Relaxed structures from a DFT study of the etch step (*O)2Si(OH)2 + FNO(g) → (*O)2SiF(OH) + OH(NO)(g) (FNO replacing OH) on α-quartz SiO2(0001) with 9.7 geminal silanols per nm²

They can include metastable forms and reference structures, such as a clean host or a free molecule. Learned potentials proposed many of the starting structures, and made any amorphous part.

A slab (FH28NO85Si35), relaxed in r2SCAN+rVV10 with the first 56 atoms held:
150
Lattice="12.8783 0 0 -6.4392 11.153 0 0 0 25" pbc="T T F"
O 4.898 0.035 6
H 0.004 0.703 6.009
O 0.299 1.628 6
H 8.283 2.296 6.009
O 8.578 3.221 6
H 3.683 3.89 6.009
O 3.978 4.815 6
H -0.916 5.483 6.009
O -0.621 6.408 6
H 7.363 7.076 6.009
O 7.658 8.001 6
H 2.764 8.669 6.009
O 3.058 9.595 6
H -1.836 10.263 6.009
H 6.634 0.006 6.192
H 2.035 1.599 6.192
H 10.314 3.192 6.192
H 5.714 4.786 6.192
H 1.115 6.379 6.192
H -3.484 7.972 6.192
H 4.794 9.565 6.192
O 7.541 0.274 6.441
O 2.942 1.867 6.441
O -1.658 3.46 6.441
O 6.621 5.053 6.441
O 2.022 6.647 6.441
O -2.578 8.24 6.441
O 5.701 9.833 6.441
Si 4.106 0.968 7.098
Si -0.493 2.562 7.098
Si 7.786 4.155 7.098
Si 3.187 5.748 7.098
Si -1.413 7.341 7.098
Si 6.866 8.935 7.098
Si 2.267 10.528 7.098
O 9.677 0.513 7.697
O 5.077 2.107 7.697
O 0.478 3.7 7.697
O 8.757 5.293 7.697
O 4.157 6.887 7.697
O -0.442 8.48 7.697
O -5.042 10.073 7.697
O -0.869 1.538 8.291
O 7.41 3.131 8.291
O 2.81 4.724 8.291
O -1.789 6.317 8.291
O 6.49 7.911 8.291
O 1.891 9.504 8.291
O -2.709 11.097 8.291
Si 10.744 0.739 8.89
Si 6.144 2.333 8.89
Si 1.545 3.926 8.89
Si -3.054 5.519 8.89
Si 5.225 7.113 8.89
Si 0.625 8.706 8.89
Si -3.974 10.299 8.89
O 6.634 0.911 9.463
O 2.027 2.512 9.495
O 10.312 4.1 9.473
O 5.681 5.689 9.494
O 1.108 7.298 9.509
O -3.509 8.878 9.485
O 4.786 10.477 9.485
O 10.039 1.568 10.079
O 5.468 3.158 10.102
O 0.861 4.763 10.087
O 9.142 6.357 10.096
O 4.555 7.953 10.099
O -0.074 9.546 10.083
O -4.644 11.138 10.1
Si 1.741 1.48 10.706
Si 9.995 3.063 10.671
Si 5.405 4.653 10.704
Si 0.824 6.248 10.706
Si -3.776 7.852 10.705
Si 4.513 9.448 10.701
Si -0.102 11.043 10.677
O 4.89 0.154 11.338
O 8.523 3.303 11.284
O 0.276 1.695 11.352
O 3.943 4.832 11.368
O -0.64 6.452 11.358
O 7.665 8.079 11.406
O 3.057 9.661 11.368
O 7.463 0.11 11.811
O -1.781 3.265 11.83
O 6.532 4.896 11.84
O -2.624 8.095 11.815
O 5.652 9.693 11.823
O 2.86 1.711 11.855
O 1.95 6.45 11.852
Si 7.855 4.205 12.445
Si 4.184 1.043 12.489
Si -0.467 2.596 12.474
Si 3.237 5.734 12.51
Si -1.334 7.392 12.473
Si 6.93 9.002 12.518
Si 2.336 10.603 12.468
O 9.799 0.584 12.962
O 0.537 3.757 12.963
O 8.929 5.291 12.961
O 4.316 6.804 13.041
O -0.247 8.471 12.977
O 5.211 2.148 13.063
O -4.889 10.092 13.072
O 7.467 3.312 13.731
O 3.782 0.125 13.756
O -0.871 1.727 13.772
O 2.768 4.859 13.794
O -1.795 6.563 13.781
O 6.451 8.144 13.794
O 1.902 9.761 13.781
Si 10.73 0.862 14.268
Si 6.224 2.452 14.296
Si 1.433 4.076 14.266
Si -3.045 5.651 14.257
Si 5.239 7.21 14.311
Si 0.672 8.833 14.262
Si -3.888 10.385 14.306
O 6.909 1.158 14.981
O 1.816 2.682 14.988
O -2.31 4.415 14.993
O 6.051 6.001 15.018
O 1.418 7.594 14.982
O -3.14 9.124 14.996
O 4.91 10.717 14.963
H 6.504 0.276 15.103
H 10.181 3.527 15.152
O 0.582 5.076 15.247
H 5.688 5.118 15.241
H 7.949 6.379 15.243
H 0.995 6.723 15.154
H -3.554 8.246 15.154
H -1.23 9.49 15.211
H 4.492 9.86 15.151
H 1.409 0.895 15.277
H 8.903 1.608 15.306
O 9.851 1.819 15.275
H -0.37 4.873 15.3
O 8.908 6.563 15.255
H 3.329 7.862 15.278
O 4.283 8.057 15.331
O -0.281 9.704 15.276
O 5.491 3.409 15.394
O 1.765 0.014 15.504
H 2.507 2.633 15.683
H 4.854 2.978 15.996
F 3.635 2.126 16.762
N 3.062 0.535 17.389
O -2.525 10.993 17.4

A slab (FH28NO85Si35), relaxed in r2SCAN+rVV10 with the first 56 atoms held:
150
Lattice="12.8783 0 0 -6.4392 11.153 0 0 0 25" pbc="T T F"
O 4.898 0.035 6
H 0.004 0.703 6.009
O 0.299 1.628 6
H 8.283 2.296 6.009
O 8.578 3.221 6
H 3.683 3.89 6.009
O 3.978 4.815 6
H -0.916 5.483 6.009
O -0.621 6.408 6
H 7.363 7.076 6.009
O 7.658 8.001 6
H 2.764 8.669 6.009
O 3.058 9.595 6
H -1.836 10.263 6.009
H 6.634 0.006 6.192
H 2.035 1.599 6.192
H 10.314 3.192 6.192
H 5.714 4.786 6.192
H 1.115 6.379 6.192
H -3.484 7.972 6.192
H 4.794 9.565 6.192
O 7.541 0.274 6.441
O 2.942 1.867 6.441
O -1.658 3.46 6.441
O 6.621 5.053 6.441
O 2.022 6.647 6.441
O -2.578 8.24 6.441
O 5.701 9.833 6.441
Si 4.106 0.968 7.098
Si -0.493 2.562 7.098
Si 7.786 4.155 7.098
Si 3.187 5.748 7.098
Si -1.413 7.341 7.098
Si 6.866 8.935 7.098
Si 2.267 10.528 7.098
O 9.677 0.513 7.697
O 5.077 2.107 7.697
O 0.478 3.7 7.697
O 8.757 5.293 7.697
O 4.157 6.887 7.697
O -0.442 8.48 7.697
O -5.042 10.073 7.697
O -0.869 1.538 8.291
O 7.41 3.131 8.291
O 2.81 4.724 8.291
O -1.789 6.317 8.291
O 6.49 7.911 8.291
O 1.891 9.504 8.291
O -2.709 11.097 8.291
Si 10.744 0.739 8.89
Si 6.144 2.333 8.89
Si 1.545 3.926 8.89
Si -3.054 5.519 8.89
Si 5.225 7.113 8.89
Si 0.625 8.706 8.89
Si -3.974 10.299 8.89
O 6.618 0.913 9.483
O 2.018 2.506 9.485
O 10.296 4.099 9.483
O 5.697 5.693 9.485
O 1.098 7.286 9.485
O -3.503 8.879 9.485
O 4.776 10.472 9.484
O 10.065 1.574 10.095
O 5.467 3.167 10.095
O 0.867 4.761 10.095
O 9.146 6.354 10.095
O 4.545 7.947 10.095
O -0.052 9.541 10.095
O -4.653 11.134 10.095
Si 1.748 1.475 10.699
Si 10.027 3.068 10.698
Si 5.428 4.662 10.7
Si 0.829 6.255 10.7
Si -3.771 7.848 10.699
Si 4.507 9.441 10.699
Si -0.089 11.035 10.698
O 4.898 0.091 11.374
O 0.296 1.684 11.376
O 8.575 3.276 11.375
O 3.977 4.869 11.378
O -0.622 6.465 11.377
O 7.655 8.054 11.376
O 3.056 9.649 11.379
O 7.493 0.122 11.817
O 2.891 1.712 11.817
O -1.709 3.306 11.816
O 6.572 4.899 11.818
O 1.973 6.491 11.819
O -2.628 8.086 11.817
O 5.652 9.68 11.815
Si 4.19 1.032 12.482
Si -0.411 2.627 12.484
Si 7.87 4.219 12.484
Si 3.271 5.812 12.486
Si -1.33 7.407 12.485
Si 6.949 8.999 12.483
Si 2.351 10.594 12.486
O 9.861 0.535 12.99
O 5.258 2.129 12.987
O 0.658 3.725 12.985
O 8.94 5.313 12.989
O 4.34 6.906 12.991
O -0.262 8.504 12.989
O -4.858 10.094 12.982
O 3.743 0.204 13.796
O -0.858 1.801 13.798
O 7.42 3.391 13.798
O 2.82 4.983 13.8
O -1.78 6.58 13.799
O 6.498 8.175 13.798
O 1.896 9.77 13.801
Si 10.772 0.893 14.285
Si 6.168 2.487 14.28
Si 1.565 4.082 14.281
Si -3.029 5.672 14.284
Si 5.25 7.268 14.285
Si 0.647 8.862 14.284
Si -3.948 10.449 14.276
O 6.902 1.24 15.002
O 2.298 2.825 14.99
O -2.287 4.423 14.995
O 5.995 6.019 14.995
O 1.387 7.613 14.996
O -3.212 9.199 14.99
O 5.073 10.796 14.995
H 6.493 0.369 15.183
H 1.878 1.956 15.159
H 4.28 3.22 15.241
H 10.183 3.555 15.187
H 5.586 5.153 15.19
H 0.978 6.745 15.187
H -3.62 8.331 15.181
H 4.661 9.931 15.191
O 1.577 0.209 15.279
H 8.894 1.595 15.288
O 9.847 1.792 15.291
O 5.238 3.385 15.286
H -0.309 4.781 15.295
O 0.644 4.983 15.288
H 7.971 6.374 15.288
O 8.925 6.571 15.289
H 3.371 7.966 15.289
O 4.325 8.164 15.292
H -1.232 9.561 15.288
O -0.279 9.761 15.291
H -5.811 11.151 15.321
O 4.175 0.692 16.958
N 3.692 1.557 17.501
F 2.477 1.074 18.292

A slab (FH28NO85Si35), relaxed in r2SCAN+rVV10 with the first 56 atoms held:
150
Lattice="12.8783 0 0 -6.4392 11.153 0 0 0 25" pbc="T T F"
O 4.898 0.035 6
H 0.004 0.703 6.009
O 0.299 1.628 6
H 8.283 2.296 6.009
O 8.578 3.221 6
H 3.683 3.89 6.009
O 3.978 4.815 6
H -0.916 5.483 6.009
O -0.621 6.408 6
H 7.363 7.076 6.009
O 7.658 8.001 6
H 2.764 8.669 6.009
O 3.058 9.595 6
H -1.836 10.263 6.009
H 6.634 0.006 6.192
H 2.035 1.599 6.192
H 10.314 3.192 6.192
H 5.714 4.786 6.192
H 1.115 6.379 6.192
H -3.484 7.972 6.192
H 4.794 9.565 6.192
O 7.541 0.274 6.441
O 2.942 1.867 6.441
O -1.658 3.46 6.441
O 6.621 5.053 6.441
O 2.022 6.647 6.441
O -2.578 8.24 6.441
O 5.701 9.833 6.441
Si 4.106 0.968 7.098
Si -0.493 2.562 7.098
Si 7.786 4.155 7.098
Si 3.187 5.748 7.098
Si -1.413 7.341 7.098
Si 6.866 8.935 7.098
Si 2.267 10.528 7.098
O 9.677 0.513 7.697
O 5.077 2.107 7.697
O 0.478 3.7 7.697
O 8.757 5.293 7.697
O 4.157 6.887 7.697
O -0.442 8.48 7.697
O -5.042 10.073 7.697
O -0.869 1.538 8.291
O 7.41 3.131 8.291
O 2.81 4.724 8.291
O -1.789 6.317 8.291
O 6.49 7.911 8.291
O 1.891 9.504 8.291
O -2.709 11.097 8.291
Si 10.744 0.739 8.89
Si 6.144 2.333 8.89
Si 1.545 3.926 8.89
Si -3.054 5.519 8.89
Si 5.225 7.113 8.89
Si 0.625 8.706 8.89
Si -3.974 10.299 8.89
O 6.619 0.914 9.486
O 2.016 2.505 9.485
O 10.295 4.1 9.487
O 5.695 5.692 9.485
O 1.095 7.286 9.487
O -3.491 8.88 9.478
O 4.774 10.471 9.481
O 10.065 1.574 10.096
O 5.464 3.167 10.094
O 0.866 4.76 10.095
O 9.145 6.356 10.094
O 4.549 7.948 10.097
O -0.052 9.541 10.095
O -4.652 11.131 10.097
Si 1.746 1.474 10.699
Si 10.025 3.068 10.701
Si 5.423 4.661 10.699
Si 0.826 6.254 10.701
Si -3.77 7.852 10.692
Si 4.508 9.443 10.699
Si -0.089 11.035 10.699
O 4.896 0.09 11.373
O 0.294 1.68 11.375
O 8.573 3.276 11.379
O 3.971 4.867 11.375
O -0.627 6.459 11.377
O 7.655 8.074 11.356
O 3.056 9.648 11.377
O 7.492 0.118 11.82
O 2.889 1.711 11.818
O -1.712 3.303 11.821
O 6.566 4.897 11.818
O 1.967 6.489 11.821
O -2.633 8.084 11.818
O 5.652 9.692 11.814
Si 4.188 1.031 12.482
Si -0.414 2.619 12.486
Si 7.862 4.216 12.486
Si 3.266 5.808 12.487
Si -1.336 7.401 12.484
Si 6.948 9.002 12.476
Si 2.35 10.588 12.488
O 9.858 0.526 12.998
O 5.257 2.128 12.985
O 0.655 3.716 12.988
O 8.929 5.314 12.993
O 4.333 6.898 12.997
O -0.268 8.498 12.988
O -4.862 10.09 13.001
O 3.743 0.203 13.796
O -0.862 1.793 13.8
O 7.413 3.39 13.801
O 2.814 4.977 13.799
O -1.788 6.576 13.8
O 6.498 8.146 13.764
O 1.894 9.758 13.799
Si 10.772 0.884 14.291
Si 6.163 2.483 14.282
Si 1.564 4.072 14.283
Si -3.038 5.67 14.284
Si 5.251 7.265 14.287
Si 0.644 8.854 14.281
Si -3.945 10.451 14.288
O 6.901 1.232 14.996
O 2.301 2.827 15.003
O -2.303 4.425 15.009
O 5.99 6.015 15.003
O 1.38 7.604 14.996
O -3.196 9.195 14.991
O 5.064 10.797 15.02
H -3.623 8.327 15.135
H 6.493 0.362 15.177
H 1.901 1.95 15.177
H 10.176 3.547 15.175
H 5.578 5.147 15.182
H 0.976 6.731 15.175
H 3.361 7.975 15.245
H 4.672 9.921 15.208
O 1.6 0.217 15.302
H 8.891 1.601 15.276
O 9.844 1.798 15.287
H 4.281 3.185 15.275
O 5.236 3.377 15.291
H -0.317 4.779 15.274
O 0.637 4.973 15.288
H 7.954 6.409 15.252
O 8.915 6.571 15.295
O 4.315 8.163 15.283
H -1.238 9.559 15.264
O -0.283 9.75 15.291
H -5.769 11.102 15.401
F 7.038 8.772 16.469
N -4.864 8.596 17.702
O 8.003 7.531 18.045

A slab (FH28NO85Si35), relaxed in r2SCAN+rVV10 with the first 56 atoms held:
150
Lattice="12.8783 0 0 -6.4392 11.153 0 0 0 25" pbc="T T F"
O 4.898 0.035 6
H 0.004 0.703 6.009
O 0.299 1.628 6
H 8.283 2.296 6.009
O 8.578 3.221 6
H 3.683 3.89 6.009
O 3.978 4.815 6
H -0.916 5.483 6.009
O -0.621 6.408 6
H 7.363 7.076 6.009
O 7.658 8.001 6
H 2.764 8.669 6.009
O 3.058 9.595 6
H -1.836 10.263 6.009
H 6.634 0.006 6.192
H 2.035 1.599 6.192
H 10.314 3.192 6.192
H 5.714 4.786 6.192
H 1.115 6.379 6.192
H -3.484 7.972 6.192
H 4.794 9.565 6.192
O 7.541 0.274 6.441
O 2.942 1.867 6.441
O -1.658 3.46 6.441
O 6.621 5.053 6.441
O 2.022 6.647 6.441
O -2.578 8.24 6.441
O 5.701 9.833 6.441
Si 4.106 0.968 7.098
Si -0.493 2.562 7.098
Si 7.786 4.155 7.098
Si 3.187 5.748 7.098
Si -1.413 7.341 7.098
Si 6.866 8.935 7.098
Si 2.267 10.528 7.098
O 9.677 0.513 7.697
O 5.077 2.107 7.697
O 0.478 3.7 7.697
O 8.757 5.293 7.697
O 4.157 6.887 7.697
O -0.442 8.48 7.697
O -5.042 10.073 7.697
O -0.869 1.538 8.291
O 7.41 3.131 8.291
O 2.81 4.724 8.291
O -1.789 6.317 8.291
O 6.49 7.911 8.291
O 1.891 9.504 8.291
O -2.709 11.097 8.291
Si 10.744 0.739 8.89
Si 6.144 2.333 8.89
Si 1.545 3.926 8.89
Si -3.054 5.519 8.89
Si 5.225 7.113 8.89
Si 0.625 8.706 8.89
Si -3.974 10.299 8.89
O 6.628 0.913 9.476
O 2.017 2.507 9.485
O 10.297 4.1 9.485
O 5.694 5.692 9.485
O 1.096 7.286 9.486
O -3.504 8.879 9.487
O 4.777 10.473 9.486
O 10.065 1.574 10.094
O 5.466 3.164 10.097
O 0.863 4.762 10.094
O 9.146 6.354 10.095
O 4.543 7.946 10.093
O -0.052 9.542 10.095
O -4.649 11.135 10.097
Si 1.75 1.477 10.701
Si 10.025 3.068 10.698
Si 5.423 4.66 10.698
Si 0.825 6.256 10.701
Si -3.775 7.848 10.7
Si 4.501 9.44 10.697
Si -0.088 11.039 10.692
O 4.897 0.11 11.353
O 0.296 1.683 11.376
O 8.571 3.274 11.369
O 3.97 4.864 11.373
O -0.623 6.471 11.382
O 7.649 8.052 11.373
O 3.047 9.648 11.368
O 7.488 0.121 11.817
O 2.892 1.721 11.82
O -1.712 3.302 11.82
O 6.565 4.897 11.818
O 1.969 6.489 11.819
O -2.636 8.086 11.824
O 5.639 9.67 11.822
Si 4.189 1.029 12.48
Si -0.413 2.623 12.485
Si 7.863 4.213 12.48
Si 3.264 5.803 12.486
Si -1.336 7.409 12.492
Si 6.936 8.987 12.485
Si 2.345 10.589 12.482
O 9.859 0.527 12.983
O 5.252 2.114 13.017
O 0.654 3.719 12.992
O 8.934 5.309 12.981
O 4.335 6.896 12.989
O -0.277 8.509 13.008
O -4.88 10.084 12.996
O 3.734 0.158 13.757
O -0.862 1.793 13.798
O 7.419 3.385 13.794
O 2.815 4.976 13.799
O -1.789 6.574 13.801
O 6.493 8.156 13.798
O 1.9 9.758 13.794
Si 10.765 0.886 14.279
Si 6.177 2.477 14.3
Si 1.566 4.073 14.287
Si -3.039 5.665 14.278
Si 5.242 7.254 14.285
Si 0.651 8.857 14.293
Si -3.952 10.436 14.277
O 6.941 1.232 14.996
O 2.291 2.824 15.011
O -2.301 4.416 14.996
O 5.979 6.009 15.007
O 1.401 7.6 14.985
O -3.243 9.192 15.028
O 5.069 10.791 14.994
H 0.599 0.002 15.241
H 1.891 1.949 15.173
H 10.169 3.545 15.176
H 5.578 5.132 15.184
H 0.99 6.733 15.176
H -3.645 8.311 15.173
H 4.662 9.919 15.173
O 1.556 0.183 15.291
H 6.507 0.395 15.255
H 8.882 1.584 15.274
O 9.838 1.78 15.287
O 5.279 3.396 15.31
H -0.312 4.786 15.278
O 0.642 4.979 15.291
H 7.954 6.361 15.27
O 8.908 6.559 15.284
H 3.362 7.966 15.272
O 4.317 8.159 15.287
H -1.204 9.601 15.328
O -0.243 9.746 15.33
H 4.35 3.125 15.409
F 4.291 0.731 16.487
N 3.173 0.541 17.607
O -3.234 10.647 17.998

A slab (FH27O83Si35), relaxed in r2SCAN+rVV10 with the first 56 atoms held:
146
Lattice="12.8783 0 0 -6.4392 11.153 0 0 0 25" pbc="T T F"
O 4.898 0.035 6
H 0.004 0.703 6.009
O 0.299 1.628 6
H 8.283 2.296 6.009
O 8.578 3.221 6
H 3.683 3.89 6.009
O 3.978 4.815 6
H -0.916 5.483 6.009
O -0.621 6.408 6
H 7.363 7.076 6.009
O 7.658 8.001 6
H 2.764 8.669 6.009
O 3.058 9.595 6
H -1.836 10.263 6.009
H 6.634 0.006 6.192
H 2.035 1.599 6.192
H 10.314 3.192 6.192
H 5.714 4.786 6.192
H 1.115 6.379 6.192
H -3.484 7.972 6.192
H 4.794 9.565 6.192
O 7.541 0.274 6.441
O 2.942 1.867 6.441
O -1.658 3.46 6.441
O 6.621 5.053 6.441
O 2.022 6.647 6.441
O -2.578 8.24 6.441
O 5.701 9.833 6.441
Si 4.106 0.968 7.098
Si -0.493 2.562 7.098
Si 7.786 4.155 7.098
Si 3.187 5.748 7.098
Si -1.413 7.341 7.098
Si 6.866 8.935 7.098
Si 2.267 10.528 7.098
O 9.677 0.513 7.697
O 5.077 2.107 7.697
O 0.478 3.7 7.697
O 8.757 5.293 7.697
O 4.157 6.887 7.697
O -0.442 8.48 7.697
O -5.042 10.073 7.697
O -0.869 1.538 8.291
O 7.41 3.131 8.291
O 2.81 4.724 8.291
O -1.789 6.317 8.291
O 6.49 7.911 8.291
O 1.891 9.504 8.291
O -2.709 11.097 8.291
Si 10.744 0.739 8.89
Si 6.144 2.333 8.89
Si 1.545 3.926 8.89
Si -3.054 5.519 8.89
Si 5.225 7.113 8.89
Si 0.625 8.706 8.89
Si -3.974 10.299 8.89
O 6.615 0.914 9.489
O 2.028 2.511 9.49
O 10.297 4.098 9.48
O 5.703 5.694 9.481
O 1.082 7.285 9.494
O -3.498 8.88 9.482
O 4.778 10.469 9.476
O 10.065 1.573 10.096
O 5.472 3.169 10.098
O 0.859 4.762 10.093
O 9.15 6.355 10.097
O 4.534 7.942 10.09
O -0.05 9.543 10.096
O -4.65 11.135 10.094
Si 1.751 1.475 10.698
Si 10.03 3.069 10.698
Si 5.438 4.666 10.698
Si 0.817 6.253 10.709
Si -3.768 7.85 10.698
Si 4.492 9.438 10.685
Si -0.092 11.035 10.703
O 3.037 9.657 11.348
O 4.894 0.082 11.381
O 0.295 1.681 11.362
O 8.581 3.283 11.377
O 3.985 4.876 11.372
O -0.624 6.46 11.413
O 7.653 8.063 11.361
O 7.484 0.121 11.83
O 2.887 1.699 11.83
O -1.7 3.303 11.809
O 6.582 4.909 11.813
O 1.971 6.49 11.817
O -2.629 8.095 11.819
O 5.625 9.666 11.814
Si 4.186 1.016 12.492
Si -0.406 2.622 12.477
Si 7.88 4.232 12.487
Si 3.274 5.816 12.48
Si -1.349 7.403 12.514
Si 6.927 8.988 12.469
Si 2.349 10.587 12.477
O 9.864 0.518 12.99
O 5.252 2.098 13.019
O 0.678 3.706 12.975
O 8.953 5.321 12.994
O 4.331 6.922 12.985
O -0.287 8.508 13.027
O -4.904 10.12 12.953
O 3.718 0.162 13.795
O -0.842 1.772 13.78
O 7.417 3.391 13.787
O 2.834 4.978 13.79
O -1.825 6.612 13.836
O 6.504 8.159 13.785
O 1.918 9.736 13.781
Si -4.035 10.503 14.248
Si 10.791 0.867 14.275
Si 6.185 2.48 14.293
Si 1.58 4.077 14.27
Si -3.001 5.596 14.311
Si 5.255 7.257 14.278
Si 0.681 8.831 14.285
O -2.111 4.331 14.825
O 6.95 1.24 14.998
O 2.321 2.831 14.991
O 5.976 5.995 14.975
O 1.407 7.566 14.976
F -3.474 9.212 14.973
O 5.11 10.77 14.972
H 6.553 0.373 15.206
H 1.882 1.987 15.209
H 10.345 3.515 15.155
H -0.315 4.769 15.218
H 5.565 5.132 15.179
H 0.997 6.694 15.156
H 4.7 9.905 15.179
H 0.555 0.016 15.292
O 1.51 0.225 15.281
H 8.927 1.59 15.295
O 9.887 1.751 15.309
H 4.301 3.173 15.289
O 5.256 3.363 15.308
O 0.642 4.97 15.266
H 3.392 7.96 15.299
O 4.344 8.162 15.294
O -0.169 9.757 15.343
H 8.002 6.235 15.353
O 8.958 6.178 15.496
H -1.083 9.499 15.505
